Relaxed structures from a DFT study of interstitial Cl in amorphous In-Ga oxide (In:Ga = 2:1)

They can include metastable forms and reference structures, such as a clean host or a free molecule. Learned potentials proposed many of the starting structures, and made any amorphous part.

A periodic cell (ClGa24In48O108, charge -1), relaxed in r2SCAN:
181
Lattice="13.1881 0 0 0 13.1881 0 0 0 13.1881" pbc="T T T"
In 2.378 0.636 0.256
In 8.364 0.975 0.275
O 7.479 7.337 0.431
O 11.981 10.539 0.37
O 10.499 8.187 0.587
O 10.275 12.793 0.626
In 0.801 10.647 0.699
Ga 0.733 7.29 0.809
O 8.125 10.269 0.936
O 11.932 3.168 1.03
O 3.889 3.686 1.024
Ga 8.761 8.55 0.959
O 2.543 11.78 1.041
In 9.994 4.023 1.102
O 2.46 6.661 1.066
In 11.793 1.025 1.15
Ga 0.274 4.113 1.287
Ga 3.938 10.612 1.292
O 6.486 2.023 1.36
O 0.659 0.593 1.486
O 7.61 4.78 1.482
O 9.509 2.114 1.749
Ga 11.616 9.252 1.732
O 5.567 8.433 1.928
O 0.228 8.704 1.929
O 7.681 12.928 1.871
O 3.599 0.882 2.075
O 13.073 5.839 2.087
In 9.4 11.843 2.275
In 5.694 0.259 2.399
O 5.228 11.357 2.355
Ga 6.901 3.415 2.482
In 6.881 6.645 2.468
In 3.639 7.529 2.548
O 4.874 5.937 2.615
O 1.296 3.573 2.703
O 10.106 5.211 2.831
O 8.265 8.274 2.783
O 3.13 9.57 2.753
In 6.783 10.012 2.832
O 0.597 11.18 2.829
In 3.289 2.868 2.913
O 10.819 10.438 2.98
O 11.016 0.179 3.127
In 1.848 12.975 3.115
O 11.377 7.989 3.208
Ga 11.57 6.186 3.321
O 5.326 3.443 3.498
In 9.701 1.741 3.761
In 1.058 9.264 3.757
In 1.279 5.29 3.885
O 7.948 3.074 4.027
O 1.985 7.308 4.006
O 8.393 10.77 3.971
In 12.1 11.842 4.128
In 9.734 8.78 4.189
Ga 4.96 5.245 4.348
O 7.001 5.74 4.306
Ga 3.903 10.282 4.34
O 5.698 0.681 4.427
O 2.501 1.474 4.449
O 3.124 4.501 4.527
O 3.164 11.914 4.497
In 8.965 4.95 4.693
O 5.597 9.776 4.714
O 10.623 3.314 4.822
O 12.626 5.622 4.766
O 0.509 12.959 4.866
O 8.778 0.456 5.102
O 9.931 6.78 5.125
O 13.104 10.166 5.235
In 6.17 2.565 5.252
O 4.613 6.893 5.396
O 2.612 9.544 5.52
In 4.052 0.26 5.641
Ga 1.161 1.245 5.818
In 8.918 11.594 5.875
O 11 11.806 6.002
O 5.391 4.429 6.053
In 2.748 7.461 6.064
O 9.794 9.383 6.189
In 1.444 11.302 6.291
Ga 11.378 2.936 6.421
Ga 6.327 9.564 6.398
O 7.253 8.022 6.508
O 4.446 2.111 6.612
In 3.276 3.901 6.62
Ga 8.769 1.267 6.72
O 12.435 1.417 6.735
O 1.665 5.723 6.723
In 6.202 6.226 6.725
In 12.723 6.161 6.746
O 1.494 2.795 6.784
O 8.222 5.344 6.844
O 2.228 13.181 6.825
In 11.759 9.855 6.854
O 7.141 11.145 6.857
O 7.228 2.192 7.033
In 9.236 7.404 6.997
O 12.97 8.152 7.307
O 9.831 2.618 7.35
O 4.852 12.702 7.493
O 12.171 4.151 7.595
O 9.267 13.01 7.692
O 12.961 11.477 7.768
O 10.956 6.612 8.034
In 11.454 12.989 7.95
O 2.905 7.756 8.107
O 5.388 9.563 8.067
In 8.307 3.792 8.246
In 5.552 1.722 8.33
O 2.349 10.75 8.306
In 0.372 2.382 8.507
O 3.787 4.664 8.533
Ga 6.18 11.639 8.469
Ga 3.58 9.377 8.601
O 5.922 6.492 8.821
In 3.047 12.777 8.768
In 2.138 5.861 8.866
O 11.213 9.478 8.9
O 8.742 8.277 8.973
Ga 11.361 5.039 9.093
Ga 12.258 7.881 9.168
O 6.653 0.195 9.307
O 1.172 0.474 9.318
O 13.139 6.086 9.304
O 6.54 3.373 9.394
O 11.936 1.341 9.51
O 9.492 4.971 9.53
In 6.682 8.255 9.571
In 0.411 10.822 9.618
O 7.791 10.911 9.601
O 3.937 1.337 9.694
Ga 9.625 10.108 9.674
O 10.483 11.925 9.717
In 8.679 13.06 9.748
O 1.465 3.575 9.85
O 4.79 11.566 9.845
O 8.918 2.065 9.859
Ga 9.286 6.777 10.017
O 0.463 8.83 10.052
In 5.224 4.994 10.177
O 3.796 9.018 10.396
O 11.814 4.077 10.618
Ga 2.725 2.418 10.741
O 10.941 7.244 10.674
Ga 0.032 0.568 10.891
O 7.739 6.779 10.944
In 10.701 2.384 11.026
Ga 7.631 2.781 11.027
O 2.208 6.193 10.995
In 5.343 0.105 11.103
In 0.386 4.987 11.244
In 2.074 8.249 11.226
O 12.839 11.936 11.181
O 3.918 3.722 11.378
O 6.317 9.24 11.376
Ga 4.7 10.397 11.376
Cl 2.409 11.56 11.381
O 9.599 10.035 11.546
O 1.437 1.503 11.775
O 6.592 4.137 11.842
O 8.681 12.755 11.824
O 6.711 1.469 11.931
In 7.695 10.87 12.02
O 11.799 1.001 12.149
O 4.876 6.278 12.105
In 10.889 11.748 12.053
O 4.056 1.104 12.388
O 9.097 2.847 12.397
O 5.76 11.675 12.361
Ga 11.075 6.949 12.49
In 7.841 5.54 12.609
O 12.848 6.58 12.63
In 3.211 5.183 12.909
O 9.92 5.559 12.862
In 5.227 2.754 12.955
O 1.268 4.274 12.96
In 5.557 8.006 12.951
O 1.354 8.845 12.971
O 4.128 9.55 13.018

A periodic cell (ClGa24In48O108, charge -1), relaxed in HSE06:
181
Lattice="13.1881 0 0 0 13.1881 0 0 0 13.1881" pbc="T T T"
In 2.404 0.614 0.266
In 8.381 0.98 0.268
O 7.461 7.331 0.431
O 12.009 10.526 0.363
O 10.479 8.2 0.562
O 10.316 12.787 0.611
In 0.815 10.623 0.727
Ga 0.727 7.283 0.813
O 8.122 10.261 0.926
O 3.901 3.686 1.018
Ga 8.744 8.54 0.961
O 2.548 11.764 1.032
In 11.826 1.015 1.144
O 11.949 3.154 1.081
In 10.02 4.01 1.11
O 2.455 6.656 1.06
Ga 0.286 4.117 1.291
Ga 3.956 10.617 1.294
O 6.473 2.028 1.374
O 0.683 0.593 1.496
O 7.577 4.794 1.49
Ga 11.609 9.245 1.719
O 9.495 2.123 1.754
O 5.561 8.43 1.92
O 0.223 8.695 1.946
O 7.707 12.945 1.859
O 3.605 0.882 2.083
O 13.074 5.835 2.09
O 5.262 11.368 2.327
In 9.412 11.845 2.253
In 5.716 0.266 2.407
Ga 6.888 3.423 2.491
In 6.854 6.646 2.47
In 3.626 7.541 2.521
O 1.333 3.609 2.698
O 4.851 5.96 2.652
O 10.12 5.18 2.842
O 8.243 8.273 2.781
O 3.148 9.577 2.755
In 6.782 10.008 2.83
O 0.611 11.18 2.839
In 3.299 2.87 2.911
O 10.822 10.44 2.965
O 11.017 0.175 3.118
In 1.854 12.98 3.126
O 11.334 7.971 3.168
Ga 11.57 6.177 3.318
O 5.313 3.453 3.51
In 9.7 1.74 3.756
In 1.065 9.276 3.762
In 1.289 5.304 3.893
O 8.393 10.78 3.948
O 7.936 3.074 4.029
O 1.996 7.321 4.003
In 12.097 11.843 4.126
In 9.725 8.766 4.171
O 6.994 5.733 4.294
Ga 3.902 10.287 4.348
O 5.693 0.704 4.425
O 2.497 1.474 4.449
Ga 4.948 5.253 4.37
O 3.196 11.931 4.478
O 3.114 4.505 4.561
In 8.949 4.949 4.683
O 5.595 9.786 4.721
O 10.606 3.292 4.839
O 12.641 5.656 4.766
O 0.508 12.953 4.87
O 8.796 0.461 5.108
O 9.904 6.773 5.116
O 13.102 10.169 5.236
In 6.166 2.577 5.257
O 4.616 6.884 5.44
O 2.598 9.559 5.513
In 4.058 0.268 5.639
Ga 1.171 1.237 5.82
In 8.915 11.597 5.851
O 10.991 11.794 5.995
O 5.389 4.427 6.065
In 2.756 7.471 6.055
O 9.792 9.371 6.154
In 1.422 11.303 6.303
Ga 11.368 2.929 6.436
Ga 6.332 9.558 6.404
O 7.241 8.009 6.513
O 4.451 2.11 6.624
In 3.277 3.894 6.636
Ga 8.77 1.265 6.726
O 12.431 1.415 6.749
O 1.653 5.759 6.728
In 6.201 6.217 6.744
O 1.504 2.779 6.795
O 8.207 5.336 6.843
In 12.719 6.168 6.751
In 11.741 9.859 6.845
O 2.236 13.163 6.814
O 7.157 11.134 6.858
O 7.226 2.184 7.028
In 9.228 7.404 6.985
O 12.933 8.159 7.305
O 9.819 2.62 7.36
O 4.864 12.712 7.49
O 12.168 4.155 7.587
O 9.279 13.015 7.698
O 12.946 11.471 7.78
O 10.945 6.606 8.021
In 11.45 12.987 7.963
O 2.897 7.791 8.089
O 5.392 9.565 8.073
In 8.301 3.793 8.24
In 5.566 1.704 8.328
O 2.352 10.767 8.305
In 0.381 2.368 8.507
O 3.75 4.678 8.54
Ga 6.188 11.635 8.469
Ga 3.586 9.396 8.607
In 2.136 5.915 8.85
O 5.907 6.466 8.837
In 3.064 12.787 8.758
O 11.149 9.462 8.861
O 8.711 8.235 8.96
Ga 11.362 5.044 9.082
Ga 12.233 7.897 9.154
O 6.659 0.186 9.312
O 1.194 0.472 9.322
O 13.136 6.101 9.291
O 6.547 3.362 9.391
O 11.955 1.341 9.514
O 9.494 4.962 9.511
In 6.685 8.207 9.586
In 0.449 10.862 9.621
O 7.807 10.922 9.601
O 3.952 1.332 9.698
Ga 9.618 10.133 9.672
O 10.484 11.937 9.723
O 4.786 11.569 9.837
In 8.684 13.062 9.759
O 8.929 2.054 9.877
O 1.446 3.542 9.869
Ga 9.283 6.76 10.006
O 0.426 8.869 10.044
In 5.213 4.966 10.18
O 3.753 9.031 10.402
O 11.81 4.095 10.616
Ga 2.724 2.408 10.737
O 10.93 7.234 10.671
Ga 0.044 0.582 10.901
In 10.714 2.393 11.02
Ga 7.64 2.776 11.034
O 2.184 6.216 10.971
O 7.753 6.757 10.959
In 5.355 0.102 11.104
In 0.389 4.992 11.226
In 2.025 8.263 11.213
O 12.831 11.956 11.167
O 3.914 3.712 11.38
O 6.31 9.223 11.357
Ga 4.702 10.39 11.364
Cl 2.402 11.55 11.38
O 9.601 10.051 11.539
O 1.473 1.474 11.788
O 6.599 4.132 11.843
O 8.681 12.751 11.832
O 6.717 1.47 11.936
In 7.701 10.869 12.015
O 4.855 6.275 12.108
In 10.905 11.723 12.053
O 11.832 1.056 12.155
O 5.778 11.662 12.324
O 4.084 1.083 12.406
O 9.111 2.837 12.396
Ga 11.064 6.941 12.487
In 7.841 5.53 12.626
O 12.838 6.583 12.633
In 3.209 5.174 12.912
O 9.915 5.551 12.89
In 5.551 8 12.938
In 5.231 2.745 12.957
O 1.259 4.296 12.951
O 1.363 8.835 12.983
O 4.155 9.56 13.021

A periodic cell (Ga24In48O108), relaxed in r2SCAN:
180
Lattice="13.1881 0 0 0 13.1881 0 0 0 13.1881" pbc="T T T"
In 2.439 0.711 0.236
In 8.326 0.959 0.284
O 7.473 7.357 0.392
In 0.628 10.831 0.434
O 2.53 11.755 0.431
O 11.773 10.631 0.517
O 10.5 8.169 0.58
O 10.21 12.944 0.653
Ga 0.697 7.347 0.77
O 2.447 6.746 0.941
O 8.144 10.266 0.918
O 3.796 3.616 0.958
Ga 8.766 8.536 0.959
In 11.88 0.976 1.135
O 11.865 3.108 1.058
In 9.956 4.031 1.075
Ga 3.821 10.66 1.154
O 6.394 1.964 1.346
Ga 0.23 4.091 1.262
O 0.719 0.66 1.446
O 7.571 4.781 1.457
Ga 11.58 9.26 1.778
O 9.036 2.333 1.874
O 5.549 8.427 1.886
O 0.173 8.712 1.913
O 7.642 12.879 1.869
O 13.038 5.834 2.016
O 3.54 0.825 2.102
In 9.387 11.828 2.25
O 5.107 11.346 2.305
In 5.659 0.231 2.405
Ga 7.088 3.282 2.45
In 6.844 6.625 2.427
O 4.827 5.925 2.543
In 3.62 7.549 2.489
O 3.095 9.625 2.642
O 1.293 3.578 2.66
O 0.653 11.296 2.681
O 10.077 5.245 2.791
O 8.225 8.269 2.759
In 6.74 10.028 2.77
In 3.317 2.887 2.905
O 11.053 0.283 3.091
O 10.806 10.481 3.052
O 11.308 7.998 3.196
In 1.798 13.093 3.165
Ga 11.562 6.199 3.256
O 5.39 3.436 3.434
In 1.095 9.353 3.643
In 9.694 1.774 3.761
In 1.285 5.301 3.83
O 1.977 7.317 3.911
O 8.349 10.764 3.942
In 12.114 11.891 4.088
O 7.945 3.114 4.154
In 9.672 8.787 4.181
Ga 3.903 10.346 4.225
Ga 4.971 5.225 4.279
O 6.976 5.806 4.304
O 5.668 0.674 4.425
O 2.487 1.539 4.502
O 3.125 4.49 4.494
O 3.109 11.946 4.521
O 10.654 3.361 4.744
In 8.941 5 4.669
O 12.626 5.647 4.701
O 5.582 9.833 4.676
O 0.485 13.025 4.883
O 8.813 0.456 5.106
O 9.91 6.81 5.126
O 13.133 10.222 5.145
In 6.155 2.571 5.243
O 4.607 6.894 5.31
O 2.618 9.538 5.387
In 4.026 0.287 5.656
In 8.947 11.589 5.836
Ga 1.141 1.29 5.893
O 5.378 4.438 6.017
In 2.751 7.481 5.973
O 11.024 11.842 5.966
O 9.797 9.422 6.17
Ga 11.353 2.969 6.343
In 1.48 11.302 6.254
Ga 6.325 9.623 6.356
O 7.23 8.073 6.53
O 4.46 2.113 6.625
In 3.292 3.908 6.604
In 6.192 6.255 6.641
Ga 8.782 1.251 6.734
O 12.431 1.49 6.75
O 1.658 5.757 6.684
In 12.723 6.227 6.66
O 8.215 5.385 6.825
In 11.788 9.884 6.786
O 7.176 11.174 6.838
O 2.189 0.031 6.89
O 1.505 2.824 6.88
O 7.235 2.17 7.034
In 9.228 7.445 6.989
O 9.836 2.64 7.317
O 13.002 8.195 7.254
O 12.133 4.217 7.511
O 4.896 12.678 7.473
O 12.98 11.454 7.742
O 9.342 13.013 7.717
In 11.521 12.983 7.906
O 10.982 6.661 7.977
O 3.02 7.718 8.029
O 5.43 9.639 8.093
O 2.422 10.696 8.137
In 8.307 3.822 8.192
In 5.576 1.721 8.337
In 0.205 2.704 8.517
O 3.807 4.658 8.523
Ga 3.594 9.355 8.541
Ga 6.209 11.629 8.457
In 3.149 12.687 8.732
In 2.18 5.896 8.819
O 5.924 6.486 8.76
O 11.198 9.486 8.831
Ga 11.345 5.109 9.042
O 8.76 8.275 8.966
Ga 12.268 7.918 9.104
O 6.669 0.166 9.316
O 13.143 6.104 9.278
O 6.61 3.356 9.397
O 12.301 1.175 9.512
O 9.51 4.982 9.498
In 6.704 8.239 9.487
O 3.915 1.343 9.636
In 0.475 10.869 9.632
O 7.834 10.92 9.584
Ga 9.668 10.102 9.671
O 1.518 3.611 9.837
O 10.599 11.95 9.799
O 1.423 12.708 9.834
In 8.72 13.029 9.755
O 9.028 2.015 9.862
O 4.701 11.622 9.924
Ga 9.272 6.777 10.016
O 0.469 8.864 9.988
In 5.273 5 10.147
O 11.931 3.925 10.383
O 3.61 9.197 10.374
O 10.948 7.215 10.634
Ga 2.792 2.46 10.691
O 7.707 6.753 10.902
Ga 0.18 0.374 10.992
In 10.807 2.295 11.016
Ga 7.733 2.77 11.018
O 2.217 6.208 10.959
In 5.4 0.107 11.126
In 0.378 5.021 11.196
In 2.011 8.241 11.243
O 6.289 9.204 11.299
O 3.963 3.746 11.354
Ga 4.743 10.366 11.351
O 9.612 9.995 11.531
O 13.02 11.723 11.588
O 1.506 1.508 11.695
O 6.661 4.109 11.827
O 8.699 12.7 11.829
O 6.784 1.471 11.916
In 7.711 10.821 11.998
O 11.871 0.887 12.12
O 4.889 6.244 12.083
In 10.858 11.763 12.086
O 4.122 1.13 12.365
O 9.213 2.787 12.393
O 5.79 11.636 12.355
Ga 11.068 6.967 12.463
In 7.838 5.561 12.599
O 12.851 6.612 12.565
O 9.933 5.543 12.796
In 5.267 2.8 12.938
O 1.206 4.265 12.919
In 3.181 5.176 12.882
In 5.54 7.984 12.919
O 1.224 8.948 12.915
O 4.101 9.523 12.941
